Relaxed surfaces of Hf3BN2 (Cmcm)

Miller indices refer to the conventional cell with roughly a = 3.2 Å, b = 28.5 Å, c = 3.2 Å. A slab's termination, or an adsorbate's site, needn't be the most stable one. Unless it was free, the lattice is the bulk crystal's, which may come from another functional.

A (010) slab (2 B, 6 Hf and 4 N atoms), relaxed in RPBE:
12
Lattice="3.2159 0 0 0 3.3157 0 0 0 26.7017" pbc="T T F"
N 2.412 0 7.479
Hf 0.804 1.658 7.633
N 0.804 1.658 9.708
Hf 2.412 0 9.846
Hf 0.804 1.658 11.986
B 2.412 0 12.885
B 0.804 0 13.816
Hf 2.412 1.658 14.715
Hf 0.804 0 16.855
N 2.412 1.658 16.994
Hf 2.412 1.658 19.068
N 0.804 0 19.223

A (010) slab with H added as an adsorbate (8 B, 1 H, 24 Hf and 16 N atoms), relaxed in RPBE with the first 24 atoms held:
49
Lattice="0 6.6313 0 -6.4317 -3.3157 0 0 0 26.7017" pbc="T T F"
N -4.02 0 6.229
N -0.804 0 6.229
N -4.02 3.316 6.229
N -0.804 3.316 6.229
Hf -5.628 -1.658 6.383
Hf -5.628 1.658 6.383
Hf -2.412 1.658 6.383
Hf -2.412 4.973 6.383
N -5.628 -1.658 8.458
N -5.628 1.658 8.458
N -2.412 1.658 8.458
N -2.412 4.973 8.458
Hf -4.02 0 8.596
Hf -0.804 0 8.596
Hf -4.02 3.316 8.596
Hf -0.804 3.316 8.596
Hf -5.628 -1.658 10.736
Hf -5.628 1.658 10.736
Hf -2.412 1.658 10.736
Hf -2.412 4.973 10.736
B -4.02 0 11.635
B -0.804 0 11.635
B -4.02 3.316 11.635
B -0.804 3.316 11.635
B -5.627 -0.001 12.566
B -2.413 -0.001 12.566
B -5.627 3.317 12.566
B -2.413 3.317 12.566
Hf -4.02 -1.658 13.465
Hf -4.02 1.658 13.484
Hf -0.808 1.658 13.484
Hf -0.799 4.973 13.484
Hf -5.613 -0.019 15.626
Hf -2.427 -0.019 15.626
Hf -5.613 3.335 15.626
Hf -2.427 3.335 15.626
N -4.02 -1.658 15.761
N -4.02 1.658 15.777
N -0.808 1.658 15.774
N -0.8 4.973 15.774
Hf -0.801 1.658 17.842
Hf -0.807 4.973 17.842
N -5.639 0.016 17.943
N -2.4 0.016 17.943
Hf -4.02 1.658 17.852
N -5.639 3.3 17.943
N -2.4 3.3 17.943
Hf -4.02 -1.658 18.036
H -4.02 -1.658 19.962

A (010) slab with H added as an adsorbate (8 B, 1 H, 24 Hf and 16 N atoms), relaxed in RPBE with the first 24 atoms held:
49
Lattice="0 6.6313 0 -6.4317 -3.3157 0 0 0 26.7017" pbc="T T F"
N -4.02 0 6.229
N -0.804 0 6.229
N -4.02 3.316 6.229
N -0.804 3.316 6.229
Hf -5.628 -1.658 6.383
Hf -5.628 1.658 6.383
Hf -2.412 1.658 6.383
Hf -2.412 4.973 6.383
N -5.628 -1.658 8.458
N -5.628 1.658 8.458
N -2.412 1.658 8.458
N -2.412 4.973 8.458
Hf -4.02 0 8.596
Hf -0.804 0 8.596
Hf -4.02 3.316 8.596
Hf -0.804 3.316 8.596
Hf -5.628 -1.658 10.736
Hf -5.628 1.658 10.736
Hf -2.412 1.658 10.736
Hf -2.412 4.973 10.736
B -4.02 0 11.635
B -0.804 0 11.635
B -4.02 3.316 11.635
B -0.804 3.316 11.635
B -5.628 -0.002 12.573
B -2.412 0 12.561
B -5.628 3.318 12.573
B -2.412 3.316 12.561
Hf -4.013 -1.658 13.484
Hf -4.013 1.658 13.478
Hf -0.811 1.658 13.484
Hf -0.81 4.973 13.478
Hf -5.628 -0.001 15.603
Hf -2.412 0 15.636
Hf -5.628 3.317 15.603
Hf -2.412 3.316 15.636
N -4.017 -1.658 15.813
N -4.015 1.658 15.759
N -0.807 1.658 15.813
N -0.808 4.973 15.759
N -5.628 0.096 17.836
Hf -4.01 1.658 17.825
N -5.628 3.22 17.836
Hf -0.814 4.973 17.825
Hf -4.1 -1.658 17.949
Hf -0.723 1.658 17.949
N -2.412 0 17.991
N -2.412 3.316 17.991
H -5.628 -1.658 19.533
